Relaxed structures from a DFT study of Hf(CH3NCH2) adsorbed on Hf/N-terminated HfN(100)

They can include metastable forms and reference structures, such as a clean host or a free molecule. Learned potentials proposed many of the starting structures, and made any amorphous part.

A slab (C2H5Hf41N41), relaxed in rev-vdW-DF2 with the first 40 atoms held:
89
Lattice="10.1277 0 0 0 10.1277 0 0 0 25" pbc="T T F"
N 0.01 0 6
Hf 5.074 0 6
N 3.048 1.013 6
Hf 8.112 1.013 6
Hf 1.023 2.026 6
N 6.087 2.026 6
Hf 4.061 3.038 6
N 9.125 3.038 6
N 2.035 4.051 6
Hf 7.099 4.051 6
Hf 0.01 5.064 6
N 5.074 5.064 6
Hf 3.048 6.077 6
N 8.112 6.077 6
N 1.023 7.089 6
Hf 6.087 7.089 6
N 4.061 8.102 6
Hf 9.125 8.102 6
Hf 2.035 9.115 6
N 7.099 9.115 6
Hf 0.01 0 8.265
N 5.074 0 8.265
Hf 3.048 1.013 8.265
N 8.112 1.013 8.265
N 1.023 2.026 8.265
Hf 6.087 2.026 8.265
N 4.061 3.038 8.265
Hf 9.125 3.038 8.265
Hf 2.035 4.051 8.265
N 7.099 4.051 8.265
N 0.01 5.064 8.265
Hf 5.074 5.064 8.265
N 3.048 6.077 8.265
Hf 8.112 6.077 8.265
Hf 1.023 7.089 8.265
N 6.087 7.089 8.265
Hf 4.061 8.102 8.265
N 9.125 8.102 8.265
N 2.035 9.115 8.265
Hf 7.099 9.115 8.265
Hf 8.117 0.995 10.518
Hf 1.018 2.016 10.523
Hf 4.06 3.035 10.524
Hf 7.103 4.062 10.519
Hf 0.004 5.091 10.522
Hf 3.031 6.083 10.517
Hf 6.106 7.094 10.518
Hf 2.009 9.107 10.521
Hf 5.084 10.124 10.526
N 0.006 0 10.578
N 3.045 1.004 10.556
N 6.094 2.027 10.554
N 9.124 3.043 10.562
N 2.03 4.051 10.556
N 5.067 5.07 10.556
N 8.114 6.077 10.578
N 1.026 7.091 10.564
N 4.06 8.101 10.558
Hf 9.132 8.098 10.618
N 7.107 9.11 10.575
Hf 3.06 1.021 12.706
Hf 6.076 2.034 12.704
Hf 9.12 3.041 12.706
Hf 2.039 4.042 12.701
Hf 5.062 5.055 12.701
Hf 4.059 8.104 12.7
Hf 0.021 0.043 12.81
N 8.097 1.052 12.792
N 0.017 5.034 12.787
Hf 8.08 6.047 12.809
N 3.059 6.071 12.812
N 6.045 7.075 12.791
N 9.125 8.103 12.81
N 2.064 9.129 12.784
Hf 7.057 9.139 12.782
N 5.06 0.005 12.86
N 1.018 2.035 12.855
N 4.057 3.041 12.852
N 7.09 4.048 12.854
Hf 1.048 7.074 12.857
Hf 9.199 8.065 14.977
H 1.355 5.925 15.287
C 1.165 7.029 15.279
H 2.16 7.543 15.283
N 0.335 7.447 16.392
C 0.843 7.207 17.718
H 1.01 6.125 17.894
H 1.814 7.717 17.875
H 0.132 7.575 18.472

A slab (C2H5Hf41N41), relaxed in rev-vdW-DF2 with the first 40 atoms held:
89
Lattice="10.1277 0 0 0 10.1277 0 0 0 25" pbc="T T F"
N 0.01 0 6
Hf 5.074 0 6
N 3.048 1.013 6
Hf 8.112 1.013 6
Hf 1.023 2.026 6
N 6.087 2.026 6
Hf 4.061 3.038 6
N 9.125 3.038 6
N 2.035 4.051 6
Hf 7.099 4.051 6
Hf 0.01 5.064 6
N 5.074 5.064 6
Hf 3.048 6.077 6
N 8.112 6.077 6
N 1.023 7.089 6
Hf 6.087 7.089 6
N 4.061 8.102 6
Hf 9.125 8.102 6
Hf 2.035 9.115 6
N 7.099 9.115 6
Hf 0.01 0 8.265
N 5.074 0 8.265
Hf 3.048 1.013 8.265
N 8.112 1.013 8.265
N 1.023 2.026 8.265
Hf 6.087 2.026 8.265
N 4.061 3.038 8.265
Hf 9.125 3.038 8.265
Hf 2.035 4.051 8.265
N 7.099 4.051 8.265
N 0.01 5.064 8.265
Hf 5.074 5.064 8.265
N 3.048 6.077 8.265
Hf 8.112 6.077 8.265
Hf 1.023 7.089 8.265
N 6.087 7.089 8.265
Hf 4.061 8.102 8.265
N 9.125 8.102 8.265
N 2.035 9.115 8.265
Hf 7.099 9.115 8.265
Hf 5.061 0.009 10.522
Hf 8.142 1.021 10.505
Hf 4.037 3.035 10.524
Hf 7.122 4.048 10.522
Hf 0.018 5.039 10.525
Hf 3.041 6.062 10.523
Hf 6.091 7.093 10.517
Hf 9.137 8.113 10.527
Hf 2.03 9.139 10.525
N 0.016 0.001 10.594
N 3.042 1.017 10.559
Hf 1.028 2.035 10.624
N 6.096 2.028 10.561
N 9.122 3.036 10.579
N 2.031 4.049 10.561
N 5.08 5.063 10.556
N 8.121 6.079 10.557
N 1.026 7.09 10.565
N 4.056 8.099 10.553
N 7.103 9.126 10.551
N 8.092 1.008 12.719
Hf 6.08 2.027 12.698
Hf 5.095 5.072 12.704
Hf 8.113 6.095 12.702
Hf 1.03 7.099 12.711
Hf 4.074 8.092 12.705
Hf 7.085 9.107 12.69
Hf 3.11 0.967 12.794
N 1.035 2.038 12.82
N 4.109 3.054 12.793
Hf 2.075 4.12 12.802
N 7.1 4.055 12.847
N 10.122 5.095 12.804
N 6.092 7.091 12.848
N 2.048 9.079 12.8
Hf 9.099 3.051 12.877
N 3.066 6.099 12.853
N 9.127 8.103 12.86
Hf 0.004 10.1 12.853
N 5.101 10.121 12.851
H 8.627 0.316 14.917
Hf 1.293 2.118 14.898
N 9.265 2.378 15.042
C 9.485 0.949 15.221
H 8.827 4.206 16.003
H 7.583 2.933 16.221
C 8.671 3.124 16.151
H 9.713 0.678 16.279
H 9.117 2.841 17.125

A slab (C2H5Hf41N41), relaxed in rev-vdW-DF2 with the first 40 atoms held:
89
Lattice="10.1277 0 0 0 10.1277 0 0 0 25" pbc="T T F"
N 0.01 0 6
Hf 5.074 0 6
N 3.048 1.013 6
Hf 8.112 1.013 6
Hf 1.023 2.026 6
N 6.087 2.026 6
Hf 4.061 3.038 6
N 9.125 3.038 6
N 2.035 4.051 6
Hf 7.099 4.051 6
Hf 0.01 5.064 6
N 5.074 5.064 6
Hf 3.048 6.077 6
N 8.112 6.077 6
N 1.023 7.089 6
Hf 6.087 7.089 6
N 4.061 8.102 6
Hf 9.125 8.102 6
Hf 2.035 9.115 6
N 7.099 9.115 6
Hf 0.01 0 8.265
N 5.074 0 8.265
Hf 3.048 1.013 8.265
N 8.112 1.013 8.265
N 1.023 2.026 8.265
Hf 6.087 2.026 8.265
N 4.061 3.038 8.265
Hf 9.125 3.038 8.265
Hf 2.035 4.051 8.265
N 7.099 4.051 8.265
N 0.01 5.064 8.265
Hf 5.074 5.064 8.265
N 3.048 6.077 8.265
Hf 8.112 6.077 8.265
Hf 1.023 7.089 8.265
N 6.087 7.089 8.265
Hf 4.061 8.102 8.265
N 9.125 8.102 8.265
N 2.035 9.115 8.265
Hf 7.099 9.115 8.265
Hf 8.106 1.016 10.524
Hf 1.032 2.048 10.52
Hf 4.053 3.066 10.523
N 2.035 4.044 10.55
Hf 7.089 4.057 10.523
Hf 0.04 5.068 10.519
Hf 6.066 7.087 10.52
Hf 9.134 8.099 10.516
Hf 2.041 9.097 10.515
Hf 5.069 10.119 10.525
N 0.015 0.008 10.558
N 3.047 1.017 10.554
N 6.079 2.029 10.555
N 9.127 3.045 10.559
N 5.074 5.067 10.574
Hf 3.047 6.069 10.637
N 8.117 6.077 10.56
N 1.024 7.089 10.577
N 4.057 8.095 10.575
N 7.101 9.111 10.555
Hf 0.001 0.016 12.7
Hf 3.05 1.018 12.694
Hf 6.096 2.013 12.704
Hf 9.11 3.036 12.704
Hf 8.116 6.083 12.7
Hf 7.108 9.121 12.705
N 1.012 2.007 12.816
N 4.068 3.011 12.796
Hf 5.139 5.049 12.808
N 10.115 5.066 12.78
N 3.065 6.077 12.828
Hf 0.988 7.122 12.795
N 6.12 7.103 12.799
Hf 4.07 8.163 12.793
N 2.018 9.162 12.786
N 5.079 0.017 12.857
N 8.115 1.018 12.853
Hf 2.011 4.027 12.864
N 7.113 4.052 12.854
N 9.12 8.111 12.856
Hf 3.052 6.063 14.925
N 1.952 4.188 15.077
H 3.454 2.732 15.4
H 0.122 5.281 15.45
C 1.158 5.161 15.794
C 2.529 3.104 15.875
H 1.807 2.27 15.975
H 2.787 3.436 16.898
H 1.198 5.025 16.891
